Relaxed surfaces of La8O8S2NF (P2/m)

Miller indices refer to the conventional cell with roughly a = 7.0 Å, b = 4.0 Å, c = 13.2 Å, beta = 90.4°. A slab's termination, or an adsorbate's site, needn't be the most stable one. Unless it was free, the lattice is the bulk crystal's, which may come from another functional.

A (11-2) slab (4 F, 32 La, 4 N, 32 O and 8 S atoms), relaxed in r2SCAN:
80
Lattice="8.0405 0 0 3.946 14.8171 0 0 0 26.9531" pbc="T T F"
O 1.934 3.963 8.031
O 3.999 11.722 7.983
O 8.013 11.882 8.09
O 6 4 8.333
La 10.139 12.866 8.629
La 3.956 5.008 8.725
La 8.007 5.114 8.688
S 10.01 7.434 8.732
S 6.003 7.454 8.674
La 5.897 12.885 8.684
F 4.045 0.079 9.047
La 3.991 9.638 9.011
La 8.009 9.761 9.008
N 0.076 0.032 9.13
La 1.862 1.916 9.071
La 6.075 1.905 9.443
O 10.053 10.745 9.759
O 5.97 10.762 9.794
O 3.834 2.896 9.94
O 8.135 3.036 9.966
O 9.957 13.369 10.93
O 3.998 5.619 11.048
O 7.987 5.658 11.037
O 6.069 13.426 10.978
La 3.932 14.533 11.58
La 5.99 6.789 11.709
La 8.068 14.488 11.714
N 6.019 1.725 11.843
La 1.974 6.695 11.775
F 2.023 1.55 11.942
S 3.977 9.024 11.894
S 8.012 9.036 11.882
La 5.998 11.31 12.12
La 10.021 11.267 12.106
La 7.931 3.534 12.21
La 4.067 3.498 12.252
O 3.971 12.405 12.829
O 1.945 4.518 12.938
O 8.03 12.381 12.874
O 6.025 4.678 12.958
O 4.024 0.202 13.995
O 8.104 0.362 14.015
O 1.982 7.292 14.124
O 5.964 7.317 14.079
La 2.117 1.346 14.743
La 5.982 1.382 14.701
La 3.973 8.43 14.847
La 7.996 8.387 14.833
F 8.025 3.33 15.011
N 4.029 3.155 15.11
S 5.982 10.661 15.071
S 10.017 10.674 15.059
La 5.927 5.209 15.239
La 8.005 12.908 15.244
La 3.979 13.003 15.178
La 2.022 5.165 15.373
O 6.008 14.039 15.916
O 9.996 14.078 15.905
O 4.037 6.328 16.024
O 7.926 6.272 15.975
O 1.913 1.844 16.987
O 6.214 1.984 17.013
O 8.024 8.936 17.159
O 3.942 8.953 17.194
La 3.973 2.975 17.51
N 1.932 4.848 17.823
La 8.186 2.965 17.882
F 6.003 4.801 17.906
La 5.985 9.937 17.946
La 10.003 10.059 17.942
S 3.985 12.263 18.221
La 10.038 14.69 18.228
La 3.856 6.831 18.324
La 8.097 6.812 18.269
S 7.991 12.243 18.279
La 5.987 14.583 18.265
O 4.048 0.88 18.62
O 8.114 0.917 18.922
O 5.981 7.816 18.863
O 9.995 7.975 18.97

A (11-2) slab (6 F, 48 La, 6 N, 48 O and 12 S atoms), relaxed in r2SCAN with the first 40 atoms held:
120
Lattice="8.0405 0 0 3.946 14.8171 0 0 0 33.1105" pbc="T T F"
O 3.996 0.221 13.977
O 0.093 0.352 13.985
O 1.99 7.257 14.202
O 5.974 7.286 14.162
La 5.974 1.38 14.657
La 2.123 1.372 14.772
La 7.996 8.327 14.933
La 3.988 8.429 14.887
N 4.019 3.254 15.016
F 8.039 3.254 15.016
S 5.992 10.662 15.016
S 10.012 10.662 15.016
La 7.995 12.895 15.145
La 3.987 12.997 15.099
La 5.915 5.135 15.26
La 2.063 5.127 15.375
O 9.993 14.067 15.83
O 6.009 14.038 15.869
O 7.944 6.156 16.047
O 4.041 6.286 16.054
O 1.985 1.848 17.056
O 6.123 1.978 17.064
O 3.963 8.913 17.241
O 8.02 8.884 17.28
La 3.963 3.007 17.736
La 8.152 2.999 17.85
La 5.986 9.954 18.012
La 10.018 10.056 17.966
N 2.008 4.88 18.095
F 6.028 4.88 18.095
S 3.981 12.289 18.095
S 8.001 12.289 18.095
La 5.984 14.522 18.223
La 10.016 14.624 18.177
La 3.904 6.762 18.339
La 8.093 6.754 18.454
O 8.092 0.848 18.948
O 4.036 0.877 18.909
O 5.933 7.782 19.125
O 10.071 7.913 19.133
O 1.934 3.971 8.05
O 3.995 11.704 7.974
O 8.013 11.865 8.084
O 5.993 4 8.348
La 10.135 12.857 8.61
La 8.004 5.117 8.703
S 6 7.444 8.7
La 5.888 12.882 8.662
La 3.951 5.011 8.761
S 10.007 7.429 8.752
F 4.045 0.088 9.021
La 3.99 9.624 9.013
La 8.006 9.748 9.013
N 0.093 0.021 9.104
La 1.864 1.916 9.07
La 6.058 1.918 9.45
O 5.967 10.746 9.783
O 10.051 10.733 9.753
O 3.836 2.891 9.954
O 8.126 3.025 9.969
O 6.07 13.428 10.949
O 9.953 13.38 10.898
O 7.99 5.657 11.044
O 3.993 5.628 11.089
La 3.935 14.535 11.549
La 8.061 14.504 11.681
La 1.968 6.702 11.811
La 5.997 6.785 11.752
F 2.014 1.573 11.932
N 6.016 1.715 11.871
S 3.979 9.012 11.916
S 8.012 9.022 11.923
La 5.999 11.299 12.091
La 10.02 11.26 12.082
La 7.939 3.529 12.209
La 4.059 3.51 12.304
O 3.97 12.403 12.778
O 8.032 12.392 12.816
O 1.917 4.546 12.971
O 6.049 4.681 12.97
O 8.017 3.453 20.141
O 4.109 3.588 20.139
O 6.002 10.548 20.332
O 9.981 10.559 20.294
La 1.967 4.623 20.806
La 6.127 4.605 20.902
La 3.973 11.652 21.019
La 7.993 11.691 21.029
N 8.05 6.419 21.24
F 4.012 6.56 21.179
S 5.994 13.939 21.195
S 10.001 13.929 21.188
La 4.059 1.432 21.3
La 8.07 1.348 21.358
La 9.952 8.447 21.43
La 6.037 8.416 21.562
O 2.033 2.506 22.022
O 6.077 2.477 22.066
O 3.902 9.522 22.161
O 8.06 9.571 22.213
O 5.941 5.109 23.141
O 2.19 5.242 23.156
O 4.005 12.204 23.328
O 7.962 12.218 23.358
La 8.008 6.216 23.661
La 4.162 6.218 24.04
N 5.933 8.113 24.006
F 10.022 8.046 24.089
La 10.006 13.203 24.097
La 5.982 13.327 24.098
La 2.075 3.123 24.35
S 4.06 0.705 24.358
S 8.066 0.69 24.411
La 6.063 3.017 24.407
La 4.084 10.069 24.449
La 7.877 10.094 24.5
O 8.073 4.133 24.762
O 10 11.086 25.026
O 4.092 4.162 25.061
O 5.978 11.247 25.137
